Relaxed crystal structures

Ta4Rh3 (P6/mmm), relaxed in r2SCAN:
{"group": "P6/mmm", "cell": {"a": 5.14, "c": 4.943}, "sites": [["Ta", "2c", "1/3", "2/3", 0], ["Ta", "2e", 0, 0, 0.248], ["Rh", "3g", 0.5, 0, 0.5]]}

Rh2GaAl (Fm-3m), relaxed in r2SCAN:
{"group": "Fm-3m", "cell": {"a": 5.977}, "sites": [["Al", "4a", 0, 0, 0], ["Ga", "4b", 0.5, 0.5, 0.5], ["Rh", "8c", 0.25, 0.25, 0.25]]}

RhCuAl2 (Fm-3m), relaxed in r2SCAN:
{"group": "Fm-3m", "cell": {"a": 5.948}, "sites": [["Rh", "4a", 0, 0, 0], ["Cu", "4b", 0.5, 0.5, 0.5], ["Al", "8c", 0.25, 0.25, 0.25]]}

Rh2InGa (Fm-3m), relaxed in r2SCAN:
{"group": "Fm-3m", "cell": {"a": 6.221}, "sites": [["In", "4a", 0, 0, 0], ["Ga", "4b", 0.5, 0.5, 0.5], ["Rh", "8c", 0.25, 0.25, 0.25]]}

Rh2InGa (P4/mmm), relaxed in r2SCAN:
{"group": "P4/mmm", "cell": {"a": 3.007, "c": 6.634}, "sites": [["Rh", "2g", 0, 0, 0.2764], ["In", "1c", 0.5, 0.5, 0], ["Ga", "1d", 0.5, 0.5, 0.5]]}

NiRhAl2 (Fm-3m), relaxed in PBEsol:
{"group": "Fm-3m", "cell": {"a": 5.858}, "sites": [["Rh", "4a", 0, 0, 0], ["Ni", "4b", 0.5, 0.5, 0.5], ["Al", "8c", 0.25, 0.25, 0.25]]}

RhIn (Pm-3m), relaxed in PBEsol:
{"group": "Pm-3m", "cell": {"a": 3.189}, "sites": [["In", "1a", 0, 0, 0], ["Rh", "1b", 0.5, 0.5, 0.5]]}

RhIn (P4/mmm), relaxed in r2SCAN:
{"group": "P4/mmm", "cell": {"a": 3.143, "c": 3.329}, "sites": [["In", "1a", 0, 0, 0], ["Rh", "1d", 0.5, 0.5, 0.5]]}

CoRhGa2 (Fm-3m), relaxed in PBEsol:
{"group": "Fm-3m", "cell": {"a": 5.854}, "sites": [["Rh", "4a", 0, 0, 0], ["Co", "4b", 0.5, 0.5, 0.5], ["Ga", "8c", 0.25, 0.25, 0.25]]}

RhCuAl2 (Cmme), relaxed in r2SCAN:
{"group": "Cmme", "cell": {"a": 5.076, "b": 8.07, "c": 5.146}, "sites": [["Rh", "4g", 0, 0.25, 0.3218], ["Cu", "4a", 0.25, 0, 0], ["Al", "4b", 0.25, 0, 0.5], ["Al", "4g", 0, 0.25, 0.8261]]}
